Relaxed structures from a DFT study of the solute Ru on the (111) surface of Cu (Fm-3m); unreconstructed, with the B step (close-packed, with a triangular microfacet), on the vicinal (332) surface with terraces 11.7 Å wide, one Ru per 7.6 Å of step

They can include metastable forms, forms that only their symmetry keeps from distorting, and reference structures, such as a clean host or a free molecule. Many lattices were held, and may come from another functional.

A slab (80 Cu and 1 Ru atoms), relaxed in PBEsol with the first 39 atoms held:
81
Lattice="7.5721 0 0 0 11.8387 0 0 0 23.9" pbc="T T F"
Cu 1.262 7.534 5.503
Cu 3.786 7.534 5.503
Cu 6.31 7.534 5.503
Cu 0 9.686 5.884
Cu 2.524 9.686 5.884
Cu 5.048 9.686 5.884
Cu 1.262 0 6.264
Cu 3.786 0 6.264
Cu 6.31 0 6.264
Cu 0 2.152 6.645
Cu 2.524 2.152 6.645
Cu 5.048 2.152 6.645
Cu 1.262 4.305 7.025
Cu 3.786 4.305 7.025
Cu 6.31 4.305 7.025
Cu 0 6.457 7.406
Cu 2.524 6.457 7.406
Cu 5.048 6.457 7.406
Cu 1.262 8.61 7.786
Cu 3.786 8.61 7.786
Cu 6.31 8.61 7.786
Cu 0 10.762 8.167
Cu 2.524 10.762 8.167
Cu 5.048 10.762 8.167
Cu 1.262 1.076 8.547
Cu 3.786 1.076 8.547
Cu 6.31 1.076 8.547
Cu 0 3.229 8.928
Cu 2.524 3.229 8.928
Cu 5.048 3.229 8.928
Cu 1.262 5.381 9.308
Cu 3.786 5.381 9.308
Cu 6.31 5.381 9.308
Cu 0 7.534 9.689
Cu 2.524 7.534 9.689
Cu 5.048 7.534 9.689
Cu 1.262 9.686 10.069
Cu 3.786 9.686 10.069
Cu 6.31 9.686 10.069
Cu 0 0.007 10.423
Cu 2.528 0.001 10.433
Cu 5.044 0.001 10.433
Cu 1.261 2.153 10.811
Cu 3.786 2.158 10.809
Cu 6.311 2.153 10.811
Cu 0 4.314 11.187
Cu 2.523 4.315 11.186
Cu 5.049 4.315 11.186
Cu 1.263 6.454 11.587
Cu 3.786 6.463 11.584
Cu 6.309 6.454 11.587
Cu 0 8.59 11.955
Cu 2.52 8.599 11.978
Cu 5.052 8.599 11.978
Cu 1.267 10.769 12.311
Cu 3.786 10.752 12.334
Cu 6.305 10.769 12.311
Cu 0 1.071 12.705
Cu 2.521 1.071 12.698
Cu 5.051 1.071 12.698
Cu 1.263 3.244 13.055
Cu 3.786 3.235 13.054
Cu 6.309 3.244 13.055
Cu 0 5.436 13.508
Cu 2.532 5.434 13.503
Cu 5.04 5.434 13.503
Cu 1.268 7.534 13.923
Cu 6.304 7.534 13.923
Cu 3.786 7.562 13.893
Ru 0 9.707 14.197
Cu 2.531 9.7 14.248
Cu 5.041 9.7 14.248
Cu 1.275 0.005 14.617
Cu 6.297 0.005 14.617
Cu 3.786 11.836 14.597
Cu 2.529 2.137 14.945
Cu 5.043 2.137 14.945
Cu 0 2.127 14.952
Cu 1.265 4.246 15.244
Cu 6.307 4.246 15.244
Cu 3.786 4.253 15.254

A slab (80 Cu and 1 Ru atoms), relaxed in PBEsol with the first 39 atoms held:
81
Lattice="7.5721 0 0 0 11.8387 0 0 0 23.9" pbc="T T F"
Cu 1.262 7.534 5.503
Cu 3.786 7.534 5.503
Cu 6.31 7.534 5.503
Cu 0 9.686 5.884
Cu 2.524 9.686 5.884
Cu 5.048 9.686 5.884
Cu 1.262 0 6.264
Cu 3.786 0 6.264
Cu 6.31 0 6.264
Cu 0 2.152 6.645
Cu 2.524 2.152 6.645
Cu 5.048 2.152 6.645
Cu 1.262 4.305 7.025
Cu 3.786 4.305 7.025
Cu 6.31 4.305 7.025
Cu 0 6.457 7.406
Cu 2.524 6.457 7.406
Cu 5.048 6.457 7.406
Cu 1.262 8.61 7.786
Cu 3.786 8.61 7.786
Cu 6.31 8.61 7.786
Cu 0 10.762 8.167
Cu 2.524 10.762 8.167
Cu 5.048 10.762 8.167
Cu 1.262 1.076 8.547
Cu 3.786 1.076 8.547
Cu 6.31 1.076 8.547
Cu 0 3.229 8.928
Cu 2.524 3.229 8.928
Cu 5.048 3.229 8.928
Cu 1.262 5.381 9.308
Cu 3.786 5.381 9.308
Cu 6.31 5.381 9.308
Cu 0 7.534 9.689
Cu 2.524 7.534 9.689
Cu 5.048 7.534 9.689
Cu 1.262 9.686 10.069
Cu 3.786 9.686 10.069
Cu 6.31 9.686 10.069
Cu 0 11.836 10.435
Cu 2.523 11.837 10.433
Cu 5.049 11.837 10.433
Cu 1.264 2.154 10.804
Cu 3.786 2.164 10.807
Cu 6.308 2.154 10.804
Cu 0 4.309 11.185
Cu 2.523 4.32 11.189
Cu 5.049 4.32 11.189
Cu 1.272 6.469 11.574
Cu 3.786 6.452 11.593
Cu 6.3 6.469 11.574
Cu 0 8.597 11.97
Cu 2.523 8.599 11.967
Cu 5.05 8.599 11.967
Cu 1.262 10.755 12.327
Cu 3.786 10.754 12.325
Cu 6.31 10.755 12.327
Cu 0 1.075 12.691
Cu 2.53 1.074 12.69
Cu 5.042 1.074 12.69
Cu 1.275 3.228 13.064
Cu 6.297 3.228 13.064
Cu 3.786 3.258 13.057
Ru 0 5.434 13.516
Cu 2.531 5.451 13.534
Cu 5.041 5.451 13.534
Cu 1.266 7.58 13.908
Cu 3.786 7.574 13.884
Cu 6.306 7.58 13.908
Cu 0 9.707 14.227
Cu 2.529 9.715 14.224
Cu 5.043 9.715 14.224
Cu 1.262 -0.001 14.58
Cu 3.786 0.003 14.588
Cu 6.31 -0.001 14.58
Cu 2.528 2.121 14.948
Cu 5.044 2.121 14.948
Cu 0 2.118 14.951
Cu 1.269 4.232 15.302
Cu 3.786 4.224 15.262
Cu 6.303 4.232 15.302

A slab (80 Cu and 1 Ru atoms, net moment 0.1 μB), relaxed in PBEsol with the first 39 atoms held:
81
Lattice="7.5721 0 0 0 11.8387 0 0 0 23.9" pbc="T T F"
Cu 1.262 7.534 5.503
Cu 3.786 7.534 5.503
Cu 6.31 7.534 5.503
Cu 0 9.686 5.884
Cu 2.524 9.686 5.884
Cu 5.048 9.686 5.884
Cu 1.262 0 6.264
Cu 3.786 0 6.264
Cu 6.31 0 6.264
Cu 0 2.152 6.645
Cu 2.524 2.152 6.645
Cu 5.048 2.152 6.645
Cu 1.262 4.305 7.025
Cu 3.786 4.305 7.025
Cu 6.31 4.305 7.025
Cu 0 6.457 7.406
Cu 2.524 6.457 7.406
Cu 5.048 6.457 7.406
Cu 1.262 8.61 7.786
Cu 3.786 8.61 7.786
Cu 6.31 8.61 7.786
Cu 0 10.762 8.167
Cu 2.524 10.762 8.167
Cu 5.048 10.762 8.167
Cu 1.262 1.076 8.547
Cu 3.786 1.076 8.547
Cu 6.31 1.076 8.547
Cu 0 3.229 8.928
Cu 2.524 3.229 8.928
Cu 5.048 3.229 8.928
Cu 1.262 5.381 9.308
Cu 3.786 5.381 9.308
Cu 6.31 5.381 9.308
Cu 0 7.534 9.689
Cu 2.524 7.534 9.689
Cu 5.048 7.534 9.689
Cu 1.262 9.686 10.069
Cu 3.786 9.686 10.069
Cu 6.31 9.686 10.069
Cu 0.001 0 10.435
Cu 2.523 0 10.435
Cu 5.048 0.001 10.435
Cu 1.262 2.158 10.807
Cu 3.784 2.158 10.811
Cu 6.312 2.158 10.811
Cu 2.527 4.317 11.183
Cu 5.048 4.312 11.193
Cu 7.569 4.317 11.183
Cu 1.262 6.457 11.582
Cu 3.79 6.456 11.583
Cu 6.306 6.456 11.583
Cu 0.001 8.597 11.964
Cu 2.523 8.597 11.964
Cu 5.048 8.598 11.965
Cu 1.262 10.759 12.328
Cu 3.787 10.759 12.324
Cu 6.309 10.759 12.324
Cu 2.525 1.079 12.694
Cu 5.048 1.085 12.699
Cu 7.571 1.079 12.694
Cu 1.262 3.247 13.048
Cu 3.785 3.254 13.066
Cu 6.311 3.254 13.066
Cu 5.048 5.445 13.521
Cu 2.527 5.453 13.506
Cu 7.569 5.453 13.506
Cu 1.262 7.571 13.894
Cu 3.784 7.565 13.877
Cu 6.312 7.565 13.877
Cu 0 9.705 14.221
Cu 2.524 9.705 14.221
Cu 5.048 9.693 14.22
Cu 1.262 11.831 14.587
Cu 3.79 11.83 14.578
Cu 6.306 11.83 14.578
Cu 2.526 2.112 14.957
Cu 5.048 2.127 14.954
Cu 7.57 2.112 14.957
Ru 1.262 4.237 15.278
Cu 3.794 4.249 15.281
Cu 6.302 4.249 15.281

A slab (81 Cu and 1 Ru atoms, net moment 1.6 μB), relaxed in PBEsol with the first 39 atoms held:
82
Lattice="7.5721 0 0 0 11.8387 0 0 0 23.9" pbc="T T F"
Cu 1.262 7.534 5.503
Cu 3.786 7.534 5.503
Cu 6.31 7.534 5.503
Cu 0 9.686 5.884
Cu 2.524 9.686 5.884
Cu 5.048 9.686 5.884
Cu 1.262 0 6.264
Cu 3.786 0 6.264
Cu 6.31 0 6.264
Cu 0 2.152 6.645
Cu 2.524 2.152 6.645
Cu 5.048 2.152 6.645
Cu 1.262 4.305 7.025
Cu 3.786 4.305 7.025
Cu 6.31 4.305 7.025
Cu 0 6.457 7.406
Cu 2.524 6.457 7.406
Cu 5.048 6.457 7.406
Cu 1.262 8.61 7.786
Cu 3.786 8.61 7.786
Cu 6.31 8.61 7.786
Cu 0 10.762 8.167
Cu 2.524 10.762 8.167
Cu 5.048 10.762 8.167
Cu 1.262 1.076 8.547
Cu 3.786 1.076 8.547
Cu 6.31 1.076 8.547
Cu 0 3.229 8.928
Cu 2.524 3.229 8.928
Cu 5.048 3.229 8.928
Cu 1.262 5.381 9.308
Cu 3.786 5.381 9.308
Cu 6.31 5.381 9.308
Cu 0 7.534 9.689
Cu 2.524 7.534 9.689
Cu 5.048 7.534 9.689
Cu 1.262 9.686 10.069
Cu 3.786 9.686 10.069
Cu 6.31 9.686 10.069
Cu 2.524 11.834 10.441
Cu 5.049 11.834 10.441
Cu 7.571 11.834 10.441
Cu 1.261 2.15 10.805
Cu 3.787 2.15 10.805
Cu 6.31 2.161 10.815
Cu 0.001 4.319 11.199
Cu 2.524 4.303 11.17
Cu 5.048 4.319 11.199
Cu 1.252 6.463 11.568
Cu 3.796 6.463 11.568
Cu 6.31 6.454 11.606
Cu 2.524 8.602 11.958
Cu 5.05 8.605 11.961
Cu 7.57 8.605 11.961
Cu 1.266 10.751 12.338
Cu 3.782 10.751 12.338
Cu 6.31 10.759 12.335
Cu 2.524 1.073 12.697
Cu 5.05 1.08 12.698
Cu 7.57 1.08 12.698
Cu 1.256 3.233 13.056
Cu 3.792 3.233 13.056
Cu 6.31 3.267 13.074
Cu 2.524 5.381 13.384
Cu 0.003 5.456 13.545
Cu 5.045 5.456 13.545
Cu 1.24 7.59 13.885
Cu 3.808 7.59 13.885
Cu 6.31 7.59 13.883
Cu 0 9.717 14.235
Cu 5.048 9.717 14.235
Cu 2.524 9.699 14.264
Cu 1.263 0.005 14.589
Cu 3.785 0.005 14.589
Cu 6.31 0 14.588
Cu 0.001 2.133 14.946
Cu 2.524 2.132 14.948
Cu 5.047 2.133 14.946
Cu 1.26 4.248 15.297
Cu 3.788 4.248 15.297
Cu 6.31 4.237 15.29
Ru 2.524 6.358 15.587

A slab (81 Cu and 1 Ru atoms, net moment 2.3 μB), relaxed in PBEsol with the first 39 atoms held:
82
Lattice="7.5721 0 0 0 11.8387 0 0 0 23.9" pbc="T T F"
Cu 1.262 7.534 5.503
Cu 3.786 7.534 5.503
Cu 6.31 7.534 5.503
Cu 0 9.686 5.884
Cu 2.524 9.686 5.884
Cu 5.048 9.686 5.884
Cu 1.262 0 6.264
Cu 3.786 0 6.264
Cu 6.31 0 6.264
Cu 0 2.152 6.645
Cu 2.524 2.152 6.645
Cu 5.048 2.152 6.645
Cu 1.262 4.305 7.025
Cu 3.786 4.305 7.025
Cu 6.31 4.305 7.025
Cu 0 6.457 7.406
Cu 2.524 6.457 7.406
Cu 5.048 6.457 7.406
Cu 1.262 8.61 7.786
Cu 3.786 8.61 7.786
Cu 6.31 8.61 7.786
Cu 0 10.762 8.167
Cu 2.524 10.762 8.167
Cu 5.048 10.762 8.167
Cu 1.262 1.076 8.547
Cu 3.786 1.076 8.547
Cu 6.31 1.076 8.547
Cu 0 3.229 8.928
Cu 2.524 3.229 8.928
Cu 5.048 3.229 8.928
Cu 1.262 5.381 9.308
Cu 3.786 5.381 9.308
Cu 6.31 5.381 9.308
Cu 0 7.534 9.689
Cu 2.524 7.534 9.689
Cu 5.048 7.534 9.689
Cu 1.262 9.686 10.069
Cu 3.786 9.686 10.069
Cu 6.31 9.686 10.069
Cu 0.002 0.014 10.425
Cu 2.522 0.014 10.425
Cu 5.048 0.02 10.413
Cu 1.262 2.16 10.818
Cu 3.783 2.157 10.82
Cu 6.314 2.157 10.82
Cu 0.002 4.32 11.194
Cu 2.522 4.32 11.194
Cu 5.048 4.313 11.19
Cu 1.262 6.468 11.617
Cu 3.786 6.453 11.592
Cu 6.31 6.453 11.592
Cu 0.004 8.586 11.953
Cu 2.52 8.586 11.953
Cu 5.048 8.598 11.978
Cu 1.262 10.767 12.3
Cu 3.802 10.787 12.278
Cu 6.294 10.787 12.278
Cu 0.015 1.06 12.723
Cu 2.509 1.06 12.723
Cu 5.048 1.083 12.709
Cu 1.262 3.245 13.064
Cu 3.78 3.248 13.06
Cu 6.316 3.248 13.06
Cu 5.048 5.438 13.511
Cu 0.011 5.461 13.522
Cu 2.513 5.461 13.522
Cu 3.789 7.549 13.9
Cu 6.307 7.549 13.9
Cu 1.262 7.628 14.052
Cu 2.647 9.724 14.113
Cu 7.449 9.724 14.113
Cu 5.048 9.717 14.204
Cu 3.791 0.009 14.606
Cu 6.306 0.009 14.606
Cu 1.262 11.752 14.723
Cu 0.012 2.118 14.955
Cu 2.512 2.118 14.955
Cu 5.048 2.134 14.952
Cu 1.262 4.245 15.259
Cu 3.782 4.241 15.251
Cu 6.314 4.241 15.251
Ru 1.262 9.484 15.978

A slab (81 Cu and 1 Ru atoms, net moment 2.2 μB), relaxed in PBEsol with the first 39 atoms held:
82
Lattice="7.5721 0 0 0 11.8387 0 0 0 23.9" pbc="T T F"
Cu 1.262 7.534 5.503
Cu 3.786 7.534 5.503
Cu 6.31 7.534 5.503
Cu 0 9.686 5.884
Cu 2.524 9.686 5.884
Cu 5.048 9.686 5.884
Cu 1.262 0 6.264
Cu 3.786 0 6.264
Cu 6.31 0 6.264
Cu 0 2.152 6.645
Cu 2.524 2.152 6.645
Cu 5.048 2.152 6.645
Cu 1.262 4.305 7.025
Cu 3.786 4.305 7.025
Cu 6.31 4.305 7.025
Cu 0 6.457 7.406
Cu 2.524 6.457 7.406
Cu 5.048 6.457 7.406
Cu 1.262 8.61 7.786
Cu 3.786 8.61 7.786
Cu 6.31 8.61 7.786
Cu 0 10.762 8.167
Cu 2.524 10.762 8.167
Cu 5.048 10.762 8.167
Cu 1.262 1.076 8.547
Cu 3.786 1.076 8.547
Cu 6.31 1.076 8.547
Cu 0 3.229 8.928
Cu 2.524 3.229 8.928
Cu 5.048 3.229 8.928
Cu 1.262 5.381 9.308
Cu 3.786 5.381 9.308
Cu 6.31 5.381 9.308
Cu 0 7.534 9.689
Cu 2.524 7.534 9.689
Cu 5.048 7.534 9.689
Cu 1.262 9.686 10.069
Cu 3.786 9.686 10.069
Cu 6.31 9.686 10.069
Cu 0 0 10.428
Cu 2.529 11.833 10.438
Cu 5.043 11.833 10.438
Cu 1.263 2.155 10.803
Cu 3.786 2.159 10.797
Cu 6.309 2.155 10.803
Cu 0 4.306 11.188
Cu 2.523 4.309 11.191
Cu 5.049 4.309 11.191
Cu 1.264 6.448 11.582
Cu 6.308 6.448 11.582
Cu 3.786 6.455 11.585
Cu 0 8.587 11.947
Cu 2.521 8.603 11.982
Cu 5.051 8.603 11.982
Cu 1.265 10.756 12.32
Cu 6.307 10.756 12.32
Cu 3.786 10.743 12.369
Cu 0 1.075 12.686
Cu 2.533 1.082 12.679
Cu 5.039 1.082 12.679
Cu 1.255 3.227 13.065
Cu 3.786 3.25 13.056
Cu 6.317 3.227 13.065
Cu 0 5.421 13.498
Cu 2.524 5.435 13.505
Cu 5.048 5.435 13.505
Cu 1.267 7.535 13.874
Cu 6.305 7.535 13.874
Cu 3.786 7.568 13.886
Cu 0 9.625 14.177
Cu 2.504 9.697 14.293
Cu 5.068 9.697 14.293
Cu 1.331 0.042 14.566
Cu 3.786 0.01 14.597
Cu 6.241 0.042 14.566
Cu 2.534 2.152 14.949
Cu 5.038 2.152 14.949
Cu 0 2.09 15.015
Cu 1.257 4.239 15.252
Cu 6.315 4.239 15.252
Cu 3.786 4.262 15.256
Ru 0 10.822 16.227
